Relaxed structures: P4/nmm NdSF(001) on P4/nmm WO3(001)

2 cells of NdSF(001) on 1 of WO3(001), with [1-10] along [100]; the film is strained by −4.6% and −4.6% in the plane and +5.5% along its normal. The learned potential PET-MAD placed the film on the substrate, for up to three pairs of terminations. DFT then relaxed up to 6 Å on each side of the interface, with the rest of the substrate held and the rest of the film rigid, and the same atoms of each slab alone.

The interface (12 F, 12 Nd, 36 O, 12 S and 12 W atoms), relaxed in r2SCAN+rVV10:
84
Lattice="5.3025 0 0 0 5.3025 0 0 0 60.48" pbc="T T F"
O 0 2.65 7.343
W 0.006 2.653 9.028
O 1.351 1.299 9.302
O 3.949 1.298 9.304
O 1.346 4.006 9.292
O 3.942 3.998 9.293
W 2.656 0.001 9.719
O 5.3 2.655 11.35
O 2.653 5.3 11.436
W 0 2.651 13.105
O 1.326 1.326 13.362
O 3.977 1.326 13.362
O 1.326 3.977 13.362
O 3.977 3.977 13.362
W 2.651 0 13.618
O 0 2.651 15.272
O 2.651 0 15.371
W 0 2.651 17.025
O 1.326 1.326 17.282
O 3.977 1.326 17.282
O 1.326 3.977 17.282
O 3.977 3.977 17.282
W 2.651 0 17.538
O 0 2.651 19.193
O 2.651 0 19.292
W 0 2.651 20.946
O 1.326 1.326 21.202
O 3.977 1.326 21.202
O 1.326 3.977 21.202
O 3.977 3.977 21.202
W 2.651 0 21.459
O 0 2.651 23.113
O 2.651 0 23.212
W 0 2.651 24.866
O 1.326 1.326 25.123
O 3.977 1.326 25.123
O 1.326 3.977 25.123
O 3.977 3.977 25.123
W 2.651 0 25.407
O 0 2.653 27.048
O 2.651 5.302 27.155
W 0.001 2.65 28.774
O 1.303 1.35 29.17
O 3.996 1.353 29.17
O 1.304 3.954 29.172
O 4 3.957 29.172
W 2.652 5.301 29.426
O 2.651 0.003 31.127
S 0 0.003 32.642
S 2.652 2.654 32.642
Nd 2.652 0.003 33.637
Nd 0.001 2.654 33.708
F 1.326 1.329 35.31
F 3.977 1.329 35.31
F 1.326 3.98 35.31
F 3.977 3.98 35.31
Nd 0.001 0.003 36.937
Nd 2.652 2.655 36.937
S 2.652 0.003 37.906
S 0.001 2.654 37.906
S 0 0.003 39.955
S 2.651 2.655 39.955
Nd 2.65 0.002 40.931
Nd 5.301 2.653 40.931
F 1.325 1.328 42.571
F 3.977 1.328 42.572
F 1.326 3.979 42.572
F 3.976 3.98 42.571
Nd 0 0.003 44.212
Nd 2.651 2.654 44.212
S 2.652 0.003 45.186
S 0.001 2.654 45.186
S 0 0.003 47.235
S 2.651 2.655 47.235
Nd 2.65 0.001 48.256
Nd 5.301 2.652 48.256
F 1.329 1.327 49.95
F 3.982 1.328 49.95
F 1.331 3.979 49.95
F 3.981 3.978 49.95
Nd 0.005 0.004 51.661
Nd 2.656 2.655 51.661
S 2.659 0.007 52.738
S 0.007 2.658 52.738

The strained slab of P4/nmm NdSF(001) alone (12 F, 12 Nd and 12 S atoms), relaxed in r2SCAN+rVV10:
36
Lattice="5.3025 0 0 0 5.3025 0 0 0 33.6" pbc="T T F"
S 0.004 0.006 6.852
S 2.655 2.657 6.852
Nd 2.655 0.006 7.896
Nd 0.004 2.658 7.896
F 1.33 1.332 9.531
F 3.979 1.334 9.531
F 1.327 3.985 9.531
F 3.982 3.983 9.531
Nd 0.002 0.009 11.166
Nd 2.654 2.66 11.166
S 2.653 0.009 12.135
S 0.002 2.66 12.135
S 0.002 0.009 14.184
S 2.653 2.66 14.184
Nd 2.651 0.008 15.16
Nd 0 2.659 15.16
F 1.326 1.334 16.8
F 3.978 1.334 16.801
F 1.327 3.985 16.801
F 3.978 3.986 16.8
Nd 0.001 0.009 18.442
Nd 2.652 2.66 18.442
S 2.653 0.009 19.416
S 0.002 2.66 19.416
S 0.002 0.009 21.465
S 2.653 2.66 21.465
Nd 2.651 0.006 22.485
Nd 0 2.658 22.485
F 1.331 1.333 24.18
F 3.983 1.333 24.179
F 1.332 3.985 24.179
F 3.982 3.984 24.18
Nd 0.006 0.01 25.89
Nd 2.658 2.661 25.89
S 2.66 0.013 26.967
S 0.009 2.664 26.967
